Relaxed structures from a DFT study of one Mg atom on free-standing monolayer 1T-SnS2 with two S vacancies, one in each face and as close as they can be

They can include metastable forms and reference structures, such as a clean host or a free molecule. Learned potentials proposed many of the starting structures, and made any amorphous part.

A slab (MgS30Sn16), relaxed in r2SCAN+rVV10:
47
Lattice="14.6204 0 0 -7.3102 12.6617 0 0 0 17" pbc="T T F"
S 1.037 2.909 6.685
S -4.276 12.114 6.679
S 11.666 2.701 6.918
S 8.167 8.758 6.913
S -0.926 5.851 6.984
S -2.711 8.942 6.982
S 10.018 5.788 7.053
S 2.819 5.911 7.067
S 0.985 9.016 7.137
S -0.785 12.157 7.066
S 4.5 2.604 7.191
S 8.212 2.617 7.164
S 6.368 5.811 7.161
S 4.574 9.148 7.35
S 2.895 12.058 7.351
Sn -0.829 1.766 7.862
Sn -6.2 11.07 7.852
Sn 0.944 4.767 8.383
Sn -2.717 11.106 8.379
Sn -2.739 4.774 8.455
Sn -4.55 7.911 8.452
Sn -0.92 7.916 8.484
Sn 2.593 1.506 8.594
Sn 6.367 1.585 8.609
Sn 10.07 1.588 8.642
Sn 4.552 4.73 8.608
Sn 8.21 4.745 8.587
Sn 2.706 7.862 8.647
Sn 6.406 7.935 8.638
Sn 0.847 11.083 8.647
Sn 4.277 10.914 9.173
S -0.885 3.568 9.731
S -4.67 10.122 9.725
Mg 6.905 12.429 9.849
S -2.761 6.854 9.944
S 4.62 0.424 9.994
S 10.111 3.724 10.018
S 2.673 3.797 9.995
S 0.832 6.775 9.974
S 8.276 6.903 10.015
S -1.034 10.004 9.972
S 8.23 0.542 10.092
S 6.407 3.704 10.078
S 4.581 6.864 10.091
S 11.857 0.438 10.306
S 2.439 9.855 10.321
S 6.304 10.054 10.304

A slab (MgS30Sn16), relaxed in r2SCAN+rVV10:
47
Lattice="14.6204 0 0 -7.3102 12.6617 0 0 0 17" pbc="T T F"
S 1.107 3.056 6.445
S 11.571 2.762 6.795
S -0.968 5.861 7.037
S 2.857 5.963 7.083
Sn -0.789 1.69 7.233
S 4.509 2.567 7.237
S 8.163 2.588 7.21
S 9.937 5.868 7.155
S -2.794 8.944 7.234
S 0.946 8.994 7.247
S -4.55 11.948 7.157
S -0.891 12.101 7.234
S 6.386 5.839 7.276
S 8.117 9.016 7.422
S 2.892 11.995 7.419
S 4.602 9.116 7.484
Sn 0.975 4.738 8.293
Sn 11.838 4.731 8.399
Sn 2.599 1.513 8.622
Sn 10.066 1.534 8.596
Sn 4.551 4.716 8.641
Sn -0.945 7.896 8.631
Sn 6.346 1.546 8.708
Sn 8.195 4.703 8.663
Sn 2.701 7.855 8.737
Sn 10.032 7.878 8.741
Sn -2.768 11.069 8.673
Sn 0.856 11.057 8.748
Sn 6.375 7.883 8.918
Sn -6.32 11.076 8.889
Sn 4.403 10.863 9.291
S -0.805 3.281 9.487
Mg -0.275 0.874 9.93
S 10.175 3.628 10.001
S 2.639 3.85 9.997
S 0.814 6.69 10.005
S 4.541 0.484 10.147
S 6.392 3.661 10.144
S -2.725 6.687 10.061
S 11.964 0.444 10.232
S 8.252 0.53 10.151
S 8.272 6.743 10.229
S 4.514 6.75 10.205
S -0.987 9.983 10.153
S -4.515 9.945 10.255
S 2.48 9.852 10.401
S 6.251 9.825 10.555

A slab (MgS30Sn16), relaxed in r2SCAN+rVV10:
47
Lattice="14.6204 0 0 -7.3102 12.6617 0 0 0 17" pbc="T T F"
S 1.057 3.318 5.978
S 11.584 3.415 6.112
Sn 13.462 1.898 6.62
S 4.873 2.691 6.783
S -0.988 6.154 6.883
S 2.907 6.044 7.037
S 8.137 2.639 7.137
S 9.825 6.207 7.176
S 6.477 5.937 7.334
Sn 2.65 2.025 7.378
S 0.979 8.993 7.405
S -0.868 11.983 7.387
S 2.992 11.651 7.455
S -2.938 9.239 7.55
S 4.767 9.001 7.719
S -5.695 12.618 7.656
Sn 0.875 4.876 8.035
Sn 11.758 4.882 8.078
S 8.156 9.344 8.117
Sn 10.26 1.53 8.423
Sn 4.616 4.703 8.492
Sn 8.257 4.677 8.637
Sn 6.491 1.47 8.69
Sn -0.905 7.939 8.74
Sn 2.748 7.819 8.867
Sn 1.011 11.073 8.86
S -0.807 3.205 8.977
Sn 10.032 7.913 9.05
Sn 6.413 7.768 9.223
Sn -2.573 11.024 9.211
Mg 0.02 0.853 9.344
S 2.549 3.431 9.418
Sn 4.496 10.813 9.401
S 10.287 3.836 9.861
S 4.475 0.602 9.991
S 6.333 3.599 10.048
S 0.868 6.522 10
S -2.622 6.616 10.036
S 8.389 0.566 10.147
S 12.45 0.304 10.183
Sn 8.201 10.852 10.218
S 4.409 6.5 10.293
S 8.29 6.57 10.413
S -0.741 9.943 10.428
S 2.592 9.798 10.549
S -4.243 9.742 10.845
S 6.133 9.541 11.022

A slab (MgS30Sn16), relaxed in r2SCAN+rVV10:
47
Lattice="14.6204 0 0 -7.3102 12.6617 0 0 0 17" pbc="T T F"
S 0.998 2.614 6.703
S 4.862 2.813 6.683
S -4.552 12.232 6.7
S 2.723 5.803 6.912
S 0.896 8.963 6.925
S -0.929 12.124 6.91
S 8.335 2.666 7.027
S -0.972 5.767 6.987
S 6.472 5.894 7.029
S -2.807 8.945 6.986
S 4.63 8.869 7.006
S 2.682 12.243 7.005
S 10.065 5.815 7.058
Mg 0.398 0.239 7.154
S 11.975 2.547 7.274
S 8.189 9.099 7.273
Sn 3.027 1.753 7.837
Sn 6.456 1.586 8.353
Sn 0.897 4.733 8.363
Sn 4.598 4.807 8.356
Sn -0.907 7.923 8.416
Sn 2.752 7.939 8.395
Sn -2.767 11.08 8.363
Sn 0.936 11.083 8.394
Sn 4.711 11.166 8.403
Sn 8.223 4.752 8.518
Sn 11.853 4.758 8.549
Sn 10.043 7.894 8.55
Sn 10.019 1.563 8.615
Sn 6.359 7.902 8.619
Sn 13.504 1.599 9.149
Sn 8.131 10.902 9.142
S 4.413 0.611 9.654
S 2.73 3.523 9.655
S 0.935 6.857 9.841
S -0.909 10.051 9.841
S 2.803 10.065 9.81
S 8.089 0.513 9.933
S 6.32 3.653 9.864
S 4.484 6.756 9.936
S 10.014 3.724 10.017
S 8.229 6.816 10.02
S -2.715 6.879 9.951
S -0.864 3.911 10.088
S -4.363 9.966 10.086
S 11.578 0.551 10.317
S 6.263 9.76 10.317

A slab (MgS30Sn16), relaxed in r2SCAN+rVV10:
47
Lattice="14.6204 0 0 -7.3102 12.6617 0 0 0 17" pbc="T T F"
S 0.968 2.691 6.4
S 2.818 5.672 6.514
S 4.787 2.743 6.577
S 11.717 2.598 6.703
S -1.024 5.837 6.712
S 0.6 9.138 6.742
S 8.253 2.676 6.887
Mg 7.435 11.411 6.941
S -4.78 12.105 6.876
S -1.041 12.109 6.932
S 10.024 5.895 7.041
S 6.512 6.073 6.959
S -2.926 8.942 7.12
S 2.743 12.065 7.088
S 5.368 9.916 7.161
Sn 2.882 1.73 7.72
S 8.344 9.221 7.697
Sn 13.656 1.433 7.766
Sn 0.935 4.744 7.935
Sn 2.743 7.98 7.929
Sn 4.582 4.854 8.137
Sn 11.911 4.654 8.249
Sn 6.388 1.589 8.284
Sn -0.896 7.902 8.306
Sn 10.001 1.529 8.388
Sn 8.224 4.743 8.402
Sn 0.824 11.064 8.4
Sn -2.809 11.06 8.498
Sn -4.452 7.806 8.822
Sn 6.431 7.955 8.755
Sn 4.356 11.009 9.088
S -0.769 3.4 9.392
S 2.682 3.577 9.421
S 1.01 6.763 9.495
S 4.307 0.625 9.628
S 6.291 3.697 9.707
S 8.109 0.553 9.845
S 10.111 3.63 9.803
S 4.54 6.755 9.788
Sn 8.224 11.021 9.797
S 11.945 0.605 9.876
S -2.509 6.634 9.91
S -0.956 9.988 9.874
S 8.255 6.708 10.093
S 2.438 9.993 10.07
S -4.259 9.865 10.405
S 6.139 9.744 10.6

A slab (MgS30Sn16), relaxed in r2SCAN+rVV10:
47
Lattice="14.6204 0 0 -7.3102 12.6617 0 0 0 17" pbc="T T F"
S 1.018 2.976 6.532
S -4.404 11.925 6.831
S 11.616 2.688 6.931
S -0.949 5.826 7.03
S 4.665 2.678 7.218
S 9.969 5.831 7.166
S 2.829 5.882 7.196
S -2.785 8.939 7.159
S 0.951 8.98 7.221
S 8.17 2.612 7.267
S 6.387 5.841 7.31
S 2.796 12.018 7.343
S -0.896 12.147 7.257
S 4.581 9.109 7.426
S 8.138 9.05 7.37
Sn 2.508 1.474 7.792
Sn 13.661 1.474 7.886
Sn 0.902 4.722 8.411
Sn 11.87 4.703 8.479
Sn -0.943 7.888 8.578
Sn -2.78 11.058 8.6
Sn 10.062 1.537 8.66
Sn 8.23 4.734 8.706
Sn 4.576 4.757 8.746
Sn 2.698 7.875 8.746
Sn 10.037 7.891 8.676
Sn 0.853 11.055 8.73
Sn 6.399 1.565 8.773
Sn 6.394 7.932 8.845
Sn -6.393 11.15 8.9
Sn 4.365 10.95 9.154
S -0.828 3.385 9.672
S -2.727 6.741 10.035
S 0.8 6.748 10.03
S 11.966 0.534 10.059
S 10.133 3.668 10.076
S -0.989 9.953 10.092
S 8.267 0.52 10.184
S 6.399 3.684 10.211
S 4.558 6.847 10.225
S 8.269 6.819 10.21
S -4.48 9.975 10.176
S 2.656 4.048 10.266
S 4.808 0.317 10.354
S 2.523 9.899 10.369
S 6.29 9.951 10.405
Mg 2.919 1.725 10.468

A slab (MgS30Sn16), relaxed in r2SCAN+rVV10:
47
Lattice="14.6204 0 0 -7.3102 12.6617 0 0 0 17" pbc="T T F"
Sn 3.084 1.528 5.988
S 1.166 2.676 7.372
S 11.635 2.672 7.458
S 4.75 2.734 7.588
S -0.914 5.811 7.561
S -4.54 12.241 7.645
S 8.211 2.617 7.741
S 2.805 5.903 7.651
S 9.974 5.88 7.693
S -2.802 8.984 7.696
S 0.937 8.967 7.723
S -0.877 12.118 7.676
S 6.387 5.913 7.813
S 2.809 12.026 7.855
S 4.591 9.129 7.973
S 8.116 9.215 8.028
Sn 13.646 1.369 8.469
Sn 0.959 4.707 8.975
Sn 11.883 4.695 8.99
Mg 2.916 1.667 9.109
Sn -0.945 7.887 9.1
Sn -2.748 11.124 9.128
Sn 6.408 1.541 9.2
Sn 10.055 1.551 9.171
Sn 4.538 4.788 9.211
Sn 8.223 4.75 9.189
Sn 2.689 7.879 9.25
Sn 10.031 7.942 9.231
Sn 0.855 11.059 9.206
Sn 6.387 7.944 9.397
Sn 4.345 10.964 9.7
Sn -6.433 11.21 9.725
S -0.832 3.367 10.167
S 2.688 3.691 10.509
S -2.713 6.75 10.549
S 4.58 0.511 10.587
S 11.901 0.535 10.641
S 6.374 3.685 10.617
S 10.114 3.683 10.577
S 0.825 6.742 10.558
S -0.968 9.982 10.595
S 8.226 0.516 10.66
S 4.506 6.821 10.738
S 8.258 6.823 10.734
S -4.412 9.989 10.753
S 2.497 9.899 10.876
S 6.232 9.926 11.013

A slab (MgS30Sn16), relaxed in r2SCAN+rVV10:
47
Lattice="14.6204 0 0 -7.3102 12.6617 0 0 0 17" pbc="T T F"
S 0.811 3.049 6.155
S 4.974 2.8 6.727
S -1.085 5.965 6.942
S 2.791 5.845 7.019
Sn 2.731 2.046 7.073
S 11.767 2.65 7.072
S 8.222 2.596 7.235
S 6.509 5.946 7.239
S 9.981 5.949 7.208
S 0.911 8.995 7.166
S 2.704 12.161 7.216
S 4.661 8.762 7.299
S -2.879 9.092 7.348
S -0.982 12.088 7.311
S -4.725 12.362 7.465
S 8.142 9.339 7.81
Sn 0.79 4.761 8.123
Sn 4.631 4.778 8.417
Sn 13.616 1.486 8.464
Sn 11.824 4.756 8.507
Sn -0.914 7.912 8.602
Sn 2.751 7.909 8.64
Sn 6.421 1.514 8.712
Sn 10.065 1.562 8.701
Sn 8.23 4.729 8.663
Sn 0.99 11.065 8.692
Sn 4.705 11.127 8.706
Sn 10.016 7.921 8.877
Sn -2.657 11.037 8.938
Sn 6.346 7.888 8.986
S 2.56 3.14 9.354
Mg 2.344 0.678 9.76
S -0.824 3.714 9.759
Sn 8.038 10.906 9.847
S 0.924 6.684 9.9
S 6.221 3.638 10.032
S 10.055 3.715 10.083
S 4.417 6.589 10.149
S -2.678 6.764 10.091
S 2.81 10.009 10.113
S 8.223 0.517 10.178
S 11.855 0.767 10.229
S -0.772 9.905 10.192
S 8.221 6.717 10.278
S 4.684 0.423 10.354
S -4.325 9.851 10.547
S 6.25 9.565 10.845

A slab (MgS30Sn16), relaxed in r2SCAN+rVV10:
47
Lattice="14.6204 0 0 -7.3102 12.6617 0 0 0 17" pbc="T T F"
S 0.7 3.287 5.952
S 4.902 3.186 6.249
Sn 2.755 2.286 6.679
S 11.552 2.687 6.872
S 2.768 6.119 6.868
S -1.132 6.03 6.961
S 2.547 0.032 7.223
S 6.567 6.114 7.151
S 9.958 5.914 7.312
S 0.827 9.045 7.327
S 8.083 2.471 7.364
S 2.697 11.967 7.447
S -2.897 8.89 7.524
S 4.697 9.176 7.499
Sn 13.699 1.485 7.628
S -1.043 12.166 7.561
S 8.266 9.332 7.924
Sn 0.796 4.851 7.991
Sn 4.635 4.859 8.112
Sn 11.846 4.678 8.476
Sn 10.077 1.51 8.655
Sn 8.211 4.673 8.663
Sn 2.682 7.907 8.669
Sn -0.994 7.869 8.768
Sn 0.789 11.042 8.901
S 2.647 3.341 9.041
Sn 6.427 7.913 8.972
Sn 6.448 1.427 9.137
Sn 10.052 7.815 9.114
Sn 4.379 10.944 9.218
Sn -2.877 10.989 9.178
S -0.745 3.399 9.403
Mg 2.658 0.84 9.513
S 12.133 0.546 9.933
S 6.142 3.759 9.922
S 0.909 6.57 9.916
S 4.44 6.627 10.003
Sn -6.258 10.898 9.957
S 10.143 3.583 10.081
S -2.626 6.532 10.227
S 8.149 6.601 10.344
S 8.372 0.487 10.39
S -0.893 9.845 10.4
S 2.553 9.839 10.417
S 4.701 0.718 10.734
S 6.164 9.802 10.716
S -4.596 9.404 11.048

A slab (MgS30Sn16), relaxed in r2SCAN+rVV10:
47
Lattice="14.6204 0 0 -7.3102 12.6617 0 0 0 17" pbc="T T F"
S 1.396 3.142 6.13
Sn -0.687 1.677 6.605
S 11.445 2.889 6.597
S 4.841 2.789 6.74
S -0.964 5.898 6.846
S 2.956 6.066 6.903
S 8.21 2.608 7.028
S -0.888 12.117 7.044
S 0.951 8.979 7.129
S 6.512 6.035 7.217
S 9.922 5.982 7.213
S -2.896 8.691 7.219
S 2.908 11.95 7.3
S 4.767 9.121 7.531
S 1.372 0.082 7.773
Sn 2.928 1.887 7.932
Sn 0.984 4.816 7.975
S 8.214 9.364 8.055
Sn 10.11 1.544 8.335
Sn 11.853 4.697 8.25
Sn 4.666 4.817 8.397
Sn 6.444 1.541 8.469
Sn -0.947 7.897 8.537
Sn 8.273 4.685 8.608
Sn 2.723 7.887 8.64
Sn -2.915 11.057 8.57
Sn 0.825 11.079 8.57
S -0.67 3.117 9.005
Sn 10.093 7.836 9.012
Sn 6.451 7.835 9.062
Sn 4.426 10.836 9.266
S 2.633 3.686 9.574
Mg -0.032 0.826 9.675
S 4.406 0.89 9.767
S 0.852 6.662 9.838
S 12.209 0.436 9.891
S 10.27 3.504 9.892
S 6.38 3.648 9.929
S 8.284 0.534 9.966
S -2.553 6.507 10.036
S -0.981 10.007 9.997
S 4.45 6.648 10.133
Sn 8.29 10.78 10.237
S 8.272 6.589 10.349
S 2.45 9.865 10.298
S -4.326 9.515 10.871
S 6.053 9.59 10.86

A slab (S30Sn16), relaxed in r2SCAN+rVV10:
46
Lattice="14.6204 0 0 -7.3102 12.6617 0 0 0 17" pbc="T T F"
Sn 2.853 1.646 6.249
S 0.769 2.765 7.333
S -4.542 11.944 7.348
S 4.858 2.798 7.375
S 11.909 2.505 7.606
S 8.263 2.596 7.646
S 2.743 5.85 7.572
S 6.387 5.846 7.645
S 10.056 5.797 7.626
S 8.131 9.048 7.607
S -0.875 12.1 7.572
S -0.908 5.772 7.675
S -2.762 8.982 7.677
S 0.901 8.954 7.689
S 4.523 9.065 7.74
S 2.804 12.035 7.736
Sn -0.794 1.505 8.931
Sn -6.394 11.201 8.938
Sn 10.053 1.543 9.107
Sn 6.328 1.554 9.075
Sn 1.012 4.673 9.081
Sn 4.519 4.693 9.076
Sn 8.212 4.733 9.066
Sn 11.903 4.702 9.08
Sn 2.685 7.836 9.147
Sn -0.94 7.89 9.146
Sn 6.37 7.924 9.106
Sn 10.033 7.94 9.082
Sn 0.824 11.058 9.143
Sn -2.75 11.187 9.088
Sn 4.32 10.932 9.451
S 4.605 0.526 10.467
S 11.96 0.475 10.548
S -0.83 3.484 10.473
S 2.765 3.717 10.466
S 6.411 3.693 10.518
S 10.091 3.675 10.538
S 8.235 6.891 10.539
S 6.402 10.119 10.546
S -4.699 10.185 10.48
S 8.245 0.51 10.558
S -2.783 6.824 10.57
S 0.86 6.788 10.577
S 4.574 6.876 10.561
S -0.993 10.001 10.578
S 2.551 9.906 10.751
